Relaxed structures: In0.5Al0.0625Ga0.4375As/In0.25Al0.75As on InP(001)

Each layer is strained to the substrate's lattice, and an alloy is one quasirandom cell.

A superlattice of the two layers (Al18As48Ga9In21), relaxed in r2SCAN:
96
Lattice="8.3226 0 0 0 8.3226 0 0 0 34.4729" pbc="T T T"
Ga 4.181 4.179 0.774
In 8.315 4.174 0.768
In 4.177 8.312 0.774
In 8.316 8.309 0.765
As 2.191 4.243 2.221
As 6.14 4.162 2.216
As 6.25 0.008 2.33
As 2.083 8.229 2.336
Ga 2.125 6.2 3.729
In 2.119 2.112 3.761
In 6.202 2.123 3.822
In 6.212 6.209 3.811
As 0.13 6.135 5.167
As 0.017 2.19 5.295
As 4.041 6.24 5.28
As 4.141 2.077 5.408
Ga 0.05 4.201 6.667
Ga 4.124 4.193 6.681
In 0.041 8.288 6.674
Ga 4.114 8.286 6.693
As 6.249 4.273 7.966
As 2.086 4.167 8.084
As 6.137 8.217 8.071
As 2.182 0.004 8.188
Ga 2.12 2.119 9.486
In 6.214 2.117 9.475
Ga 2.114 6.214 9.474
Al 6.213 6.211 9.46
As 0.002 6.243 10.747
As 0.116 2.076 10.871
As 4.161 6.141 10.855
As 4.053 2.184 10.978
In 0.049 4.203 12.373
Ga 4.11 4.207 12.361
In 0.059 8.276 12.383
In 4.115 8.282 12.379
As 6.13 4.169 13.725
As 6.246 0.001 13.856
As 2.193 4.276 13.897
As 2.09 8.202 14.025
In 6.196 2.128 15.336
In 6.205 6.201 15.346
In 2.126 2.116 15.395
Ga 2.131 6.197 15.436
As 0.068 6.113 16.789
As 8.297 2.202 16.857
As 4.108 6.233 16.927
As 4.189 2.082 16.997
In 8.288 8.303 18.231
Al 4.182 4.17 18.3
Al 8.3 4.173 18.281
Al 4.184 8.307 18.29
As 2.161 0 19.629
As 2.074 4.16 19.564
As 6.244 4.171 19.705
As 6.153 8.315 19.772
In 2.087 2.096 21.148
Al 6.228 2.093 21.115
In 2.088 6.225 21.146
Al 6.228 6.23 21.102
As 4.265 2.087 22.605
As 8.213 2.079 22.586
As 4.279 6.234 22.579
As 8.2 6.243 22.561
Al 4.205 4.174 23.914
Al 8.267 4.175 23.912
Al 4.208 8.307 23.92
Al 8.27 8.308 23.916
As 2.083 4.257 25.172
As 2.077 8.225 25.193
As 6.227 4.161 25.313
As 6.241 8.322 25.332
Al 2.092 6.23 26.646
In 2.096 2.09 26.656
Al 6.227 2.091 26.659
Al 6.228 6.231 26.659
As 4.174 6.245 28.04
As 8.309 6.156 27.974
As 4.274 2.076 28.129
As 8.21 2.165 28.062
Al 4.208 4.178 29.426
Al 8.265 4.18 29.435
Al 4.21 8.305 29.443
In 8.252 8.3 29.491
As 2.079 4.161 30.652
As 2.192 0.002 30.789
As 6.231 4.176 30.881
As 6.102 8.314 31.017
In 2.116 2.126 32.276
Al 6.201 2.121 32.315
In 2.119 6.199 32.273
Al 6.204 6.207 32.312
As 8.238 2.082 33.682
As 8.233 6.24 33.662
As 4.24 2.192 33.806
As 4.252 6.135 33.785
